Relaxed structures: Cmcm CaAg(001) on P63/m Si3N4(10-10)

2 cells of CaAg(001) on 2 of Si3N4(10-10), with [110] along [0001]; the film is strained by +2.2% and −3.8% in the plane and +0.9% along its normal. The learned potential PET-MAD placed the film on the substrate, for up to three pairs of terminations. DFT then relaxed up to 6 Å on each side of the interface, with the rest of the substrate held and the rest of the film rigid, and the same atoms of each slab alone.

The strained slab of Cmcm CaAg(001) alone (10 Ag and 10 Ca atoms), relaxed in r2SCAN+rVV10:
20
Lattice="-5.8054 0 0 -2.9027 -7.5971 0 0 0 22.4" pbc="T T F"
Ca -6.655 -5.122 6.533
Ca -2.303 -1.324 6.539
Ag -3.773 -4.069 6.619
Ag -5.228 -0.266 6.62
Ag -6.527 -7.246 8.842
Ag -2.168 -3.454 8.842
Ca -3.65 -6.182 8.886
Ca -5.099 -2.384 8.885
Ca -6.558 -5.11 11.208
Ag -3.674 -4.007 11.209
Ca -2.204 -1.312 11.208
Ag -5.125 -0.208 11.209
Ag -6.498 -7.25 13.539
Ca -3.638 -6.18 13.528
Ag -2.144 -3.451 13.539
Ca -5.089 -2.381 13.528
Ca -6.639 -5.126 15.813
Ag -3.768 -4.06 15.772
Ca -2.285 -1.327 15.813
Ag -5.219 -0.261 15.772
